Relaxed structures from a DFT study of Si substituting for Ru at the coincidence interface of RuAl(110) with Ti-terminated TiN(111)

They can include metastable forms and reference structures, such as a clean host or a free molecule. Learned potentials proposed many of the starting structures, and made any amorphous part.

A periodic cell (Al78N63Ru77SiTi84), relaxed in r2SCAN with the first 68 atoms held:
303
Lattice="-2.9827 8.4365 0 -17.8964 -4.2182 0 0.049 0.2962 22.4024" pbc="T T T"
N -12.57 -0.913 18.349
N -15.535 -0.338 18.343
N -14.607 4.693 18.337
N -14.542 -3.151 18.364
N -17.485 -2.55 18.403
N -9.612 -1.518 18.416
N -18.515 0.248 18.357
N -7.617 0.705 18.439
N -10.617 1.309 18.4
N -13.598 1.882 18.378
N -16.556 2.457 18.387
N -19.497 3.048 18.406
N -8.658 3.514 18.415
N -11.647 4.104 18.364
N -3.623 5.074 18.389
N -6.622 5.694 18.447
N -4.571 7.875 18.431
N -4.587 0.071 18.464
N -2.596 2.283 18.455
N -5.631 2.909 18.454
N -9.627 6.313 18.472
Ti -12.896 -2.577 19.523
Ti -15.791 -1.997 19.533
Ti -11.995 2.434 19.497
Ti -0.883 2.808 19.515
Ti -14.958 3.036 19.514
Ti -12.997 5.222 19.54
Ti -4.922 6.165 19.546
Ti -7.98 -0.923 19.558
Ti -10.929 -0.317 19.562
Ti -13.887 0.222 19.587
Ti -2.849 0.608 19.623
Ti -16.855 0.752 19.596
Ti -5.904 1.201 19.615
Ti -8.972 1.828 19.593
Ti -3.946 3.429 19.582
Ti -17.883 3.623 19.553
Ti -7.011 4.033 19.61
Ti -10.038 4.619 19.611
Ti -1.94 5.539 19.564
Ti -7.95 6.827 19.589
Ti -2.895 8.449 19.572
Ru -15.34 4.634 21.64
Ru -18.453 4.808 21.649
Ru -12.335 0.42 21.672
Ru -9.36 0.365 21.673
Ru -15.378 0.53 21.69
Ru -18.414 0.641 21.697
Ru -0.652 0.641 21.748
Ru -12.19 4.625 21.726
Ru -3.452 4.836 21.716
Ru -6.486 0.363 21.788
Ru -9.165 4.659 21.817
Ru -6.302 4.822 21.774
Al -10.859 -1.746 21.929
Al -13.932 -1.593 21.899
Al -17.003 -1.483 21.92
Ru -3.638 0.549 21.852
Al -13.752 2.548 21.922
Al -10.732 2.527 21.921
Al -16.845 2.63 21.941
Al -7.798 2.546 21.99
Al -4.996 2.647 22.024
Al -2.088 2.718 21.974
Al -19.919 2.755 21.967
Al -10.791 6.669 22.092
Al -4.99 6.977 22.1
Al -7.888 6.814 22.215
Al -16.955 -3.949 1.533
Ru -15.446 -1.876 1.532
Ru -12.421 -1.932 1.523
Al -16.934 0.248 1.512
Al -13.908 0.189 1.496
Al -10.904 0.157 1.51
Ru -15.395 2.309 1.534
Ru -12.377 2.273 1.548
Al -16.916 4.438 1.485
Al -13.883 4.382 1.5
Al -2.029 4.487 1.548
Ru -9.425 -1.958 1.6
Ru -18.442 -1.836 1.586
Al -7.952 0.177 1.603
Al -2.043 0.273 1.625
Ru -9.411 2.28 1.599
Ru -6.459 2.315 1.647
Ru -18.424 2.364 1.553
Ru -3.508 2.36 1.635
Al -10.879 4.368 1.598
Al -4.962 4.457 1.629
Ru -3.508 6.603 1.633
Al -5.013 0.223 1.679
Al -7.898 4.407 1.664
Ru -9.437 6.497 1.734
Ru -6.461 6.57 1.736
Al -13.919 -1.9 3.645
Ru -15.42 0.209 3.614
Ru -12.411 0.195 3.616
Al -16.913 2.327 3.641
Al -13.897 2.307 3.632
Ru -18.401 4.448 3.624
Ru -15.403 4.423 3.607
Al -16.919 -1.884 3.686
Al -10.928 -1.91 3.679
Ru -18.416 0.228 3.656
Ru -9.436 0.199 3.676
Ru -0.51 0.241 3.695
Al -19.891 2.346 3.704
Al -10.917 2.309 3.702
Al -2.003 2.339 3.75
Ru -12.419 4.411 3.659
Ru -9.433 4.418 3.736
Ru -3.477 4.449 3.72
Ru -6.47 0.21 3.75
Ru -3.49 0.232 3.756
Al -7.948 2.317 3.762
Al -4.973 2.333 3.785
Ru -6.452 4.435 3.756
Al -10.947 6.53 3.778
Al -7.95 6.544 3.837
Al -4.971 6.557 3.79
Al -16.921 0.209 5.729
Al -13.921 0.203 5.684
Al -10.923 0.228 5.738
Ru -15.394 2.318 5.71
Al -16.892 4.427 5.71
Al -13.918 4.442 5.739
Ru -18.388 -1.889 5.843
Ru -15.404 -1.911 5.763
Ru -12.411 -1.891 5.76
Ru -9.449 -1.878 5.834
Al -7.962 0.23 5.832
Al -1.973 0.219 5.842
Ru -18.395 2.319 5.778
Ru -12.435 2.337 5.768
Ru -9.449 2.348 5.847
Al -19.882 4.428 5.767
Al -10.951 4.446 5.806
Al -1.968 4.425 5.827
Ru -3.483 6.528 5.826
Al -4.968 0.224 5.875
Ru -6.469 2.334 5.895
Ru -3.471 2.322 5.892
Al -7.959 4.448 5.864
Al -4.967 4.426 5.861
Ru -6.454 6.549 5.904
Ru -9.458 6.559 5.897
Al -16.845 2.323 7.736
Al -13.869 -1.893 7.82
Ru -15.423 0.182 7.797
Ru -12.439 0.264 7.786
Al -19.894 2.298 7.84
Al -13.983 2.336 7.826
Al -16.862 -1.948 7.886
Al -10.932 -1.849 7.902
Ru -0.441 0.162 7.942
Ru -9.465 0.284 7.917
Al -11.004 2.388 7.91
Ru -18.358 4.392 7.877
Ru -15.415 4.434 7.857
Ru -12.469 4.468 7.906
Ru -6.473 0.249 7.984
Ru -3.441 0.194 7.992
Ru -18.354 0.264 8.032
Al -4.963 2.319 8.021
Al -1.93 2.286 7.985
Al -7.99 2.378 8.011
Ru -3.442 4.406 7.971
Ru -9.497 4.479 7.962
Ru -6.471 4.45 7.985
Al -4.927 6.511 7.992
Al -10.97 6.595 8
Al -7.964 6.563 8.014
Al -13.947 0.218 9.703
Al -11.047 0.392 9.824
Al -16.714 -0.113 9.889
Al -19.755 4.373 9.933
Al -16.753 4.448 9.885
Al -14.014 4.524 9.911
Al -1.819 0.078 10.012
Al -4.935 0.178 10.015
Al -7.98 0.365 9.987
Al -1.998 4.177 10.012
Al -4.955 4.426 9.982
Al -11.115 4.516 9.991
Al -8.077 4.497 9.991
Ru -15.161 -2.022 10.068
Ru -12.339 -1.743 10.124
Si -18.323 2.043 10.063
Ru -15.759 2.183 10.134
Ru -12.756 2.381 10.111
Ru -18.221 -2.026 10.178
Ru -9.473 -1.744 10.24
Ru -9.67 2.425 10.19
Ru -3.257 6.412 10.201
Ru -6.412 6.514 10.22
Ru -9.484 6.619 10.239
Ru -3.427 2.184 10.272
Ru -6.491 2.423 10.274
Ti -12.957 -2.582 12.301
Ti -16.011 -1.99 12.296
Ti -13.897 0.224 12.324
Ti -11.814 2.434 12.3
Ti -14.851 3.016 12.29
Ti -17.891 3.627 12.309
Ti -12.877 5.222 12.319
Ti -4.974 6.304 12.321
Ti -7.948 6.826 12.33
Ti -7.926 -1.068 12.35
Ti -10.874 -0.46 12.355
Ti -3.055 0.611 12.382
Ti -16.942 0.886 12.379
Ti -5.952 1.192 12.391
Ti -8.842 1.832 12.375
Ti -1.039 2.837 12.377
Ti -3.958 3.422 12.373
Ti -6.872 4.017 12.398
Ti -9.847 4.619 12.415
Ti -1.996 5.716 12.386
Ti -3.05 8.477 12.418
N -12.214 0.74 13.438
N -16.224 4.147 13.449
N -11.243 -2.087 13.474
N -14.272 -1.452 13.451
N -17.261 -0.82 13.501
N -9.242 0.135 13.496
N -1.373 1.167 13.527
N -15.23 1.359 13.46
N -18.218 1.985 13.52
N -10.196 2.95 13.546
N -13.196 3.539 13.49
N -2.347 4.007 13.527
N -5.281 4.597 13.532
N -19.236 4.774 13.463
N -8.239 5.169 13.534
N -11.224 5.743 13.511
N -6.282 -0.473 13.562
N -4.31 1.765 13.558
N -7.23 2.359 13.574
N -3.317 6.802 13.558
N -6.296 7.385 13.572
Ti -14.59 -3.134 14.641
Ti -17.56 -2.524 14.695
Ti -9.576 -1.547 14.698
Ti -12.575 -0.931 14.675
Ti -15.57 -0.321 14.674
Ti -18.569 0.308 14.715
Ti -7.614 0.673 14.742
Ti -10.57 1.275 14.689
Ti -13.549 1.862 14.652
Ti -2.644 2.292 14.73
Ti -16.547 2.492 14.672
Ti -19.522 3.112 14.704
Ti -11.57 4.091 14.723
Ti -14.571 4.698 14.67
Ti -3.648 5.129 14.727
Ti -6.618 5.704 14.725
Ti -9.578 6.293 14.73
Ti -4.643 0.08 14.77
Ti -5.611 2.891 14.762
Ti -8.575 3.497 14.763
Ti -4.631 7.927 14.754
N -12.908 -2.607 15.906
N -15.882 -2.005 15.924
N -10.923 -0.392 15.932
N -13.904 0.207 15.909
N -16.88 0.81 15.931
N -11.915 2.413 15.929
N -14.899 3.012 15.911
N -17.875 3.624 15.929
N -12.915 5.232 15.932
N -7.935 -0.992 15.978
N -2.971 0.621 15.995
N -5.949 1.221 16.006
N -8.93 1.819 15.976
N -0.976 2.822 15.959
N -3.966 3.428 15.986
N -6.945 4.04 15.999
N -9.929 4.639 15.978
N -1.971 5.638 15.963
N -4.959 6.247 15.99
N -7.936 6.846 16.004
N -2.963 8.449 15.963
Ti -14.212 -1.465 17.148
Ti -13.267 3.557 17.148
Ti -11.242 -2.057 17.169
Ti -17.206 -0.875 17.171
Ti -6.282 -0.451 17.24
Ti -9.283 0.163 17.212
Ti -12.263 0.76 17.18
Ti -1.291 1.14 17.231
Ti -15.223 1.346 17.189
Ti -18.197 1.922 17.201
Ti -7.273 2.354 17.239
Ti -10.274 2.962 17.19
Ti -2.314 3.941 17.212
Ti -16.23 4.162 17.156
Ti -5.305 4.564 17.239
Ti -19.193 4.758 17.194
Ti -11.269 5.78 17.222
Ti -3.268 6.754 17.216
Ti -6.265 7.376 17.246
Ti -4.27 1.753 17.273
Ti -8.297 5.192 17.257

A periodic cell (Al78N63Ru77SiTi84), relaxed in r2SCAN with the first 68 atoms held:
303
Lattice="-2.9827 8.4365 0 -17.8964 -4.2182 0 0.049 0.2962 22.4024" pbc="T T T"
N -12.57 -0.913 18.349
N -15.535 -0.338 18.343
N -14.607 4.693 18.337
N -14.542 -3.151 18.364
N -17.485 -2.55 18.403
N -9.612 -1.518 18.416
N -18.515 0.248 18.357
N -7.617 0.705 18.439
N -10.617 1.309 18.4
N -13.598 1.882 18.378
N -16.556 2.457 18.387
N -19.497 3.048 18.406
N -8.658 3.514 18.415
N -11.647 4.104 18.364
N -3.623 5.074 18.389
N -6.622 5.694 18.447
N -4.571 7.875 18.431
N -4.587 0.071 18.464
N -2.596 2.283 18.455
N -5.631 2.909 18.454
N -9.627 6.313 18.472
Ti -12.896 -2.577 19.523
Ti -15.791 -1.997 19.533
Ti -11.995 2.434 19.497
Ti -0.883 2.808 19.515
Ti -14.958 3.036 19.514
Ti -12.997 5.222 19.54
Ti -4.922 6.165 19.546
Ti -7.98 -0.923 19.558
Ti -10.929 -0.317 19.562
Ti -13.887 0.222 19.587
Ti -2.849 0.608 19.623
Ti -16.855 0.752 19.596
Ti -5.904 1.201 19.615
Ti -8.972 1.828 19.593
Ti -3.946 3.429 19.582
Ti -17.883 3.623 19.553
Ti -7.011 4.033 19.61
Ti -10.038 4.619 19.611
Ti -1.94 5.539 19.564
Ti -7.95 6.827 19.589
Ti -2.895 8.449 19.572
Ru -15.34 4.634 21.64
Ru -18.453 4.808 21.649
Ru -12.335 0.42 21.672
Ru -9.36 0.365 21.673
Ru -15.378 0.53 21.69
Ru -18.414 0.641 21.697
Ru -0.652 0.641 21.748
Ru -12.19 4.625 21.726
Ru -3.452 4.836 21.716
Ru -6.486 0.363 21.788
Ru -9.165 4.659 21.817
Ru -6.302 4.822 21.774
Al -10.859 -1.746 21.929
Al -13.932 -1.593 21.899
Al -17.003 -1.483 21.92
Ru -3.638 0.549 21.852
Al -13.752 2.548 21.922
Al -10.732 2.527 21.921
Al -16.845 2.63 21.941
Al -7.798 2.546 21.99
Al -4.996 2.647 22.024
Al -2.088 2.718 21.974
Al -19.919 2.755 21.967
Al -10.791 6.669 22.092
Al -4.99 6.977 22.1
Al -7.888 6.814 22.215
Al -16.956 -3.957 1.533
Ru -15.45 -1.884 1.528
Ru -12.424 -1.94 1.52
Al -16.934 0.242 1.508
Al -13.906 0.182 1.497
Al -10.905 0.151 1.516
Ru -15.397 2.302 1.539
Al -16.92 4.43 1.484
Al -13.887 4.375 1.5
Al -2.031 4.478 1.545
Ru -9.427 -1.967 1.595
Ru -18.443 -1.846 1.587
Al -7.955 0.168 1.608
Al -2.045 0.264 1.625
Ru -12.382 2.264 1.554
Ru -9.413 2.27 1.599
Ru -6.462 2.304 1.647
Ru -3.511 2.349 1.635
Ru -18.426 2.356 1.559
Al -10.88 4.359 1.597
Al -4.966 4.446 1.624
Ru -3.508 6.594 1.638
Al -5.017 0.212 1.684
Al -7.9 4.398 1.663
Ru -9.437 6.486 1.729
Ru -6.456 6.56 1.736
Al -13.935 -1.911 3.623
Ru -18.417 0.213 3.648
Ru -15.422 0.202 3.61
Ru -12.415 0.188 3.624
Ru -18.407 4.427 3.629
Ru -15.417 4.407 3.607
Al -16.919 -1.9 3.678
Al -10.933 -1.927 3.666
Ru -9.438 0.183 3.687
Ru -0.509 0.221 3.697
Al -19.893 2.324 3.721
Al -16.918 2.311 3.657
Al -13.914 2.296 3.66
Al -10.919 2.293 3.713
Al -2.006 2.322 3.742
Ru -12.425 4.391 3.655
Ru -9.432 4.397 3.732
Ru -3.485 4.435 3.712
Ru -6.478 0.195 3.758
Ru -3.489 0.216 3.758
Al -7.951 2.3 3.769
Al -4.98 2.314 3.785
Ru -6.451 4.42 3.753
Al -10.949 6.508 3.762
Al -7.943 6.527 3.819
Al -4.963 6.54 3.809
Ru -12.448 -1.91 5.721
Al -16.916 0.181 5.713
Al -13.924 0.203 5.688
Al -16.908 4.401 5.724
Al -13.937 4.413 5.724
Ru -18.388 -1.935 5.823
Ru -15.406 -1.928 5.753
Ru -9.452 -1.915 5.813
Al -10.919 0.199 5.76
Al -1.981 0.186 5.846
Ru -18.398 2.286 5.802
Ru -15.434 2.299 5.756
Ru -12.438 2.316 5.782
Al -19.874 4.402 5.775
Al -10.941 4.417 5.793
Al -1.983 4.398 5.795
Al -7.982 0.201 5.868
Al -4.972 0.207 5.877
Ru -9.449 2.299 5.868
Ru -6.473 2.309 5.905
Ru -3.474 2.298 5.883
Al -7.969 4.417 5.857
Al -4.969 4.409 5.856
Ru -9.441 6.541 5.859
Ru -6.462 6.524 5.903
Ru -3.463 6.509 5.867
Al -13.867 -1.922 7.82
Al -10.993 -1.914 7.762
Ru -15.415 0.149 7.788
Ru -12.43 0.228 7.805
Al -13.987 2.303 7.834
Al -16.839 -1.98 7.894
Ru -18.367 0.124 7.887
Ru -0.45 0.139 7.935
Al -16.914 2.262 7.887
Al -10.977 2.349 7.903
Ru -18.359 4.378 7.878
Ru -15.412 4.418 7.858
Ru -12.467 4.434 7.891
Ru -3.452 4.377 7.948
Al -10.931 6.544 7.877
Ru -6.485 0.222 8.004
Ru -3.46 0.175 7.993
Al -19.846 2.249 7.97
Al -1.941 2.244 7.986
Al -8.006 2.334 8.01
Al -4.961 2.302 8.021
Ru -6.492 4.43 7.975
Ru -9.507 4.458 7.966
Al -7.991 6.547 8.007
Al -4.952 6.494 7.999
Ru -9.482 0.136 8.084
Al -13.924 0.206 9.708
Al -16.821 0.023 9.833
Al -11.154 0.535 9.899
Al -19.726 4.308 9.943
Al -16.835 4.341 9.883
Al -14.089 4.42 9.909
Al -1.85 0.086 9.997
Al -4.942 0.196 10.026
Al -1.919 4.275 9.95
Al -4.967 4.441 9.963
Al -11.083 4.451 9.975
Al -8.105 4.51 10
Ru -15.106 -1.972 10.088
Ru -12.095 -1.746 10.133
Si -9.505 -1.577 10.138
Al -7.88 0.468 10.059
Ru -15.537 2.181 10.143
Ru -12.703 2.434 10.095
Ru -18.167 -2.052 10.174
Ru -18.383 2.177 10.198
Ru -9.61 2.409 10.192
Ru -3.429 6.404 10.215
Ru -6.498 6.511 10.22
Ru -9.653 6.62 10.225
Ru -3.377 2.228 10.269
Ru -6.445 2.471 10.278
Ti -12.954 -2.58 12.287
Ti -15.999 -1.98 12.294
Ti -13.899 0.247 12.326
Ti -11.804 2.439 12.308
Ti -1.041 2.83 12.344
Ti -14.833 3.027 12.305
Ti -17.893 3.64 12.332
Ti -12.891 5.228 12.306
Ti -2.001 5.74 12.349
Ti -4.983 6.308 12.322
Ti -7.944 6.825 12.332
Ti -7.898 -1.038 12.397
Ti -10.864 -0.445 12.388
Ti -3.067 0.621 12.378
Ti -16.923 0.899 12.368
Ti -5.956 1.211 12.396
Ti -8.841 1.826 12.399
Ti -3.953 3.438 12.36
Ti -6.879 4.025 12.397
Ti -9.848 4.623 12.426
Ti -3.059 8.473 12.399
N -12.206 0.744 13.447
N -16.261 -3.655 13.458
N -11.238 -2.08 13.481
N -14.263 -1.445 13.452
N -17.267 -0.812 13.487
N -9.242 0.136 13.523
N -1.371 1.173 13.511
N -15.22 1.372 13.472
N -18.217 1.988 13.526
N -10.196 2.956 13.55
N -13.18 3.556 13.488
N -2.339 4.013 13.507
N -16.206 4.161 13.454
N -5.281 4.603 13.526
N -8.242 5.175 13.539
N -11.236 5.751 13.501
N -6.285 -0.462 13.566
N -4.312 1.773 13.552
N -7.23 2.369 13.58
N -3.326 6.812 13.556
N -6.31 7.394 13.569
Ti -14.59 -3.127 14.641
Ti -17.563 -2.515 14.685
Ti -9.57 -1.55 14.716
Ti -12.571 -0.929 14.666
Ti -15.572 -0.317 14.668
Ti -18.569 0.306 14.702
Ti -10.569 1.286 14.702
Ti -13.542 1.869 14.655
Ti -2.644 2.3 14.72
Ti -16.533 2.5 14.677
Ti -19.527 3.121 14.706
Ti -11.569 4.106 14.716
Ti -14.567 4.709 14.663
Ti -3.638 5.138 14.716
Ti -6.621 5.712 14.727
Ti -9.584 6.295 14.727
Ti -4.635 7.935 14.747
Ti -4.646 0.086 14.771
Ti -7.615 0.684 14.756
Ti -5.607 2.9 14.76
Ti -8.574 3.505 14.769
N -12.908 -2.602 15.908
N -15.884 -2.001 15.922
N -10.922 -0.391 15.935
N -13.901 0.211 15.907
N -16.88 0.811 15.927
N -11.914 2.418 15.933
N -14.894 3.017 15.914
N -17.874 3.629 15.931
N -12.912 5.237 15.935
N -7.935 -0.991 15.983
N -2.973 0.625 15.992
N -5.948 1.228 16.01
N -8.93 1.825 15.984
N -0.977 2.825 15.954
N -3.963 3.433 15.983
N -6.944 4.045 16.001
N -9.927 4.643 15.983
N -1.972 5.641 15.957
N -4.959 6.251 15.986
N -7.938 6.85 16.005
N -2.966 8.454 15.959
Ti -14.215 -1.463 17.146
Ti -13.266 3.558 17.146
Ti -11.243 -2.057 17.174
Ti -17.206 -0.874 17.168
Ti -6.282 -0.451 17.241
Ti -9.282 0.165 17.219
Ti -12.263 0.759 17.183
Ti -1.291 1.141 17.228
Ti -15.223 1.347 17.19
Ti -18.198 1.924 17.197
Ti -7.272 2.358 17.242
Ti -10.273 2.964 17.193
Ti -2.313 3.942 17.208
Ti -16.231 4.163 17.157
Ti -5.303 4.566 17.237
Ti -19.193 4.76 17.192
Ti -11.267 5.781 17.227
Ti -3.269 6.756 17.212
Ti -6.263 7.379 17.249
Ti -4.268 1.755 17.271
Ti -8.295 5.194 17.259

A periodic cell (Al78N63Ru77SiTi84), relaxed in r2SCAN with the first 68 atoms held:
303
Lattice="-2.9827 8.4365 0 -17.8964 -4.2182 0 0.049 0.2962 22.4024" pbc="T T T"
N -12.57 -0.913 18.349
N -15.535 -0.338 18.343
N -14.607 4.693 18.337
N -14.542 -3.151 18.364
N -17.485 -2.55 18.403
N -9.612 -1.518 18.416
N -18.515 0.248 18.357
N -7.617 0.705 18.439
N -10.617 1.309 18.4
N -13.598 1.882 18.378
N -16.556 2.457 18.387
N -19.497 3.048 18.406
N -8.658 3.514 18.415
N -11.647 4.104 18.364
N -3.623 5.074 18.389
N -6.622 5.694 18.447
N -4.571 7.875 18.431
N -4.587 0.071 18.464
N -2.596 2.283 18.455
N -5.631 2.909 18.454
N -9.627 6.313 18.472
Ti -12.896 -2.577 19.523
Ti -15.791 -1.997 19.533
Ti -11.995 2.434 19.497
Ti -0.883 2.808 19.515
Ti -14.958 3.036 19.514
Ti -12.997 5.222 19.54
Ti -4.922 6.165 19.546
Ti -7.98 -0.923 19.558
Ti -10.929 -0.317 19.562
Ti -13.887 0.222 19.587
Ti -2.849 0.608 19.623
Ti -16.855 0.752 19.596
Ti -5.904 1.201 19.615
Ti -8.972 1.828 19.593
Ti -3.946 3.429 19.582
Ti -17.883 3.623 19.553
Ti -7.011 4.033 19.61
Ti -10.038 4.619 19.611
Ti -1.94 5.539 19.564
Ti -7.95 6.827 19.589
Ti -2.895 8.449 19.572
Ru -15.34 4.634 21.64
Ru -18.453 4.808 21.649
Ru -12.335 0.42 21.672
Ru -9.36 0.365 21.673
Ru -15.378 0.53 21.69
Ru -18.414 0.641 21.697
Ru -0.652 0.641 21.748
Ru -12.19 4.625 21.726
Ru -3.452 4.836 21.716
Ru -6.486 0.363 21.788
Ru -9.165 4.659 21.817
Ru -6.302 4.822 21.774
Al -10.859 -1.746 21.929
Al -13.932 -1.593 21.899
Al -17.003 -1.483 21.92
Ru -3.638 0.549 21.852
Al -13.752 2.548 21.922
Al -10.732 2.527 21.921
Al -16.845 2.63 21.941
Al -7.798 2.546 21.99
Al -4.996 2.647 22.024
Al -2.088 2.718 21.974
Al -19.919 2.755 21.967
Al -10.791 6.669 22.092
Al -4.99 6.977 22.1
Al -7.888 6.814 22.215
Al -16.965 -3.947 1.526
Ru -15.453 -1.872 1.526
Ru -12.428 -1.929 1.518
Al -13.913 0.192 1.497
Al -10.912 0.161 1.513
Al -16.938 0.25 1.51
Ru -15.4 2.312 1.538
Al -16.921 4.439 1.482
Al -13.889 4.385 1.502
Al -2.039 4.489 1.542
Ru -9.432 -1.956 1.596
Ru -18.453 -1.834 1.58
Al -7.964 0.18 1.609
Al -2.056 0.273 1.622
Ru -12.388 2.276 1.553
Ru -9.419 2.283 1.602
Ru -6.47 2.318 1.647
Ru -18.431 2.366 1.556
Ru -3.518 2.361 1.632
Al -10.887 4.37 1.599
Al -4.974 4.457 1.623
Ru -3.516 6.604 1.636
Al -5.023 0.225 1.678
Al -7.91 4.41 1.667
Ru -9.442 6.5 1.731
Ru -6.467 6.571 1.741
Al -13.933 -1.896 3.622
Ru -18.434 0.236 3.643
Ru -15.428 0.221 3.614
Ru -12.426 0.205 3.623
Ru -18.421 4.446 3.615
Ru -15.421 4.421 3.604
Al -16.944 -1.877 3.651
Al -10.943 -1.909 3.665
Ru -9.458 0.206 3.686
Ru -0.526 0.239 3.687
Al -19.909 2.344 3.717
Al -16.927 2.33 3.655
Al -13.92 2.315 3.661
Al -10.934 2.315 3.712
Al -2.022 2.341 3.738
Ru -12.431 4.414 3.66
Ru -9.451 4.423 3.738
Ru -3.498 4.454 3.71
Ru -6.485 0.217 3.751
Ru -3.506 0.232 3.758
Al -7.966 2.323 3.769
Al -4.989 2.336 3.781
Ru -6.466 4.442 3.756
Al -10.954 6.536 3.762
Al -7.969 6.548 3.84
Al -4.977 6.56 3.809
Ru -15.449 -1.896 5.707
Ru -12.44 -1.899 5.734
Al -16.942 0.218 5.704
Al -13.92 0.219 5.701
Al -16.931 4.431 5.697
Al -13.928 4.441 5.729
Ru -18.407 -1.906 5.81
Ru -9.452 -1.862 5.801
Al -10.967 0.233 5.765
Al -7.975 0.25 5.837
Al -1.996 0.214 5.839
Ru -18.421 2.317 5.793
Ru -15.443 2.325 5.752
Ru -12.454 2.329 5.795
Al -19.899 4.426 5.76
Al -2.006 4.424 5.794
Al -10.984 4.45 5.816
Al -4.998 0.229 5.881
Ru -6.482 2.347 5.897
Ru -3.495 2.32 5.883
Ru -9.475 2.356 5.859
Al -4.979 4.439 5.854
Al -7.987 4.454 5.859
Ru -3.484 6.535 5.866
Ru -9.487 6.567 5.899
Ru -6.478 6.553 5.908
Al -13.962 -1.905 7.695
Al -10.943 -1.864 7.778
Ru -15.436 0.195 7.77
Al -13.986 2.354 7.834
Ru -15.45 4.446 7.833
Al -16.855 -1.933 7.869
Ru -18.393 0.157 7.883
Ru -12.457 0.178 7.927
Ru -0.463 0.177 7.928
Ru -9.502 0.294 7.924
Al -16.946 2.294 7.871
Al -11.027 2.414 7.917
Ru -18.385 4.421 7.862
Ru -12.523 4.496 7.937
Ru -3.47 0.208 7.988
Ru -6.513 0.259 8.007
Al -19.874 2.277 7.961
Al -4.985 2.324 8.029
Al -1.952 2.276 7.98
Al -8.008 2.395 8.007
Ru -3.478 4.397 7.956
Ru -9.53 4.518 7.964
Ru -6.502 4.465 7.969
Al -4.962 6.525 8.006
Al -11.036 6.617 8.002
Al -8.002 6.59 8.016
Al -14.08 0.429 9.728
Al -16.841 0.107 9.81
Al -10.963 0.575 9.887
Al -19.746 4.348 9.931
Al -1.936 4.295 9.949
Al -16.908 4.352 9.852
Al -14.089 4.473 9.938
Si -12.425 -1.52 9.959
Al -1.841 0.122 9.995
Al -4.947 0.221 10.017
Al -8.066 0.367 10.003
Al -5.014 4.432 9.975
Al -11.148 4.584 10.006
Al -8.078 4.566 9.986
Ru -14.97 -1.873 10.085
Ru -15.586 2.31 10.132
Ru -12.664 2.421 10.11
Ru -18.128 -1.995 10.161
Ru -9.836 -1.727 10.212
Ru -18.426 2.215 10.195
Ru -9.595 2.543 10.201
Ru -3.447 6.419 10.215
Ru -6.488 6.548 10.226
Ru -9.601 6.666 10.248
Ru -3.372 2.242 10.267
Ru -6.502 2.421 10.277
Ti -12.892 -2.614 12.298
Ti -15.973 -1.99 12.284
Ti -13.884 0.215 12.34
Ti -11.79 2.42 12.32
Ti -1.035 2.823 12.34
Ti -14.817 3.025 12.318
Ti -17.868 3.622 12.328
Ti -12.837 5.196 12.347
Ti -4.978 6.304 12.32
Ti -7.945 6.831 12.335
Ti -7.886 -1.065 12.384
Ti -10.838 -0.454 12.375
Ti -3.063 0.617 12.383
Ti -16.912 0.887 12.372
Ti -5.959 1.203 12.392
Ti -8.835 1.829 12.391
Ti -3.951 3.434 12.36
Ti -6.88 4.02 12.395
Ti -9.837 4.609 12.422
Ti -1.996 5.73 12.351
Ti -3.042 8.464 12.396
N -14.234 -1.468 13.444
N -11.225 -2.093 13.472
N -17.256 -0.825 13.48
N -9.238 0.131 13.512
N -12.205 0.732 13.459
N -1.363 1.167 13.504
N -15.204 1.351 13.472
N -4.311 1.77 13.55
N -18.208 1.98 13.522
N -13.17 3.534 13.511
N -2.333 4.005 13.506
N -16.188 4.155 13.453
N -5.279 4.597 13.524
N -19.223 4.771 13.45
N -8.236 5.172 13.539
N -11.213 5.741 13.522
N -6.282 -0.469 13.569
N -7.227 2.363 13.58
N -10.186 2.948 13.559
N -3.317 6.807 13.554
N -6.302 7.392 13.571
Ti -14.579 -3.133 14.64
Ti -17.555 -2.525 14.677
Ti -9.574 -1.551 14.699
Ti -12.567 -0.942 14.676
Ti -15.563 -0.334 14.667
Ti -18.563 0.297 14.701
Ti -10.559 1.274 14.704
Ti -13.538 1.859 14.66
Ti -2.638 2.296 14.718
Ti -16.525 2.49 14.679
Ti -19.517 3.115 14.702
Ti -11.555 4.092 14.736
Ti -14.561 4.698 14.685
Ti -3.636 5.133 14.714
Ti -6.61 5.709 14.725
Ti -9.574 6.291 14.737
Ti -4.627 7.932 14.744
Ti -4.645 0.083 14.769
Ti -7.613 0.677 14.751
Ti -5.604 2.895 14.758
Ti -8.567 3.498 14.766
N -12.902 -2.609 15.908
N -15.879 -2.009 15.919
N -10.916 -0.396 15.938
N -13.899 0.2 15.91
N -16.874 0.805 15.922
N -11.909 2.41 15.938
N -14.89 3.01 15.918
N -17.868 3.623 15.929
N -12.904 5.233 15.942
N -7.93 -0.992 15.984
N -2.969 0.623 15.991
N -5.945 1.225 16.009
N -8.926 1.821 15.984
N -0.972 2.82 15.951
N -3.96 3.43 15.981
N -6.939 4.043 16
N -9.92 4.639 15.987
N -1.967 5.636 15.955
N -4.954 6.249 15.986
N -7.932 6.849 16.008
N -2.96 8.45 15.957
Ti -14.211 -1.468 17.149
Ti -11.238 -2.058 17.175
Ti -17.205 -0.877 17.166
Ti -6.277 -0.45 17.246
Ti -9.279 0.162 17.217
Ti -12.259 0.757 17.185
Ti -1.288 1.14 17.227
Ti -15.221 1.343 17.19
Ti -18.197 1.92 17.198
Ti -7.269 2.355 17.241
Ti -10.27 2.963 17.193
Ti -13.265 3.556 17.153
Ti -2.312 3.941 17.207
Ti -16.23 4.159 17.157
Ti -5.302 4.565 17.238
Ti -19.192 4.758 17.192
Ti -11.266 5.781 17.228
Ti -3.268 6.754 17.212
Ti -6.262 7.378 17.246
Ti -4.266 1.754 17.271
Ti -8.294 5.193 17.258
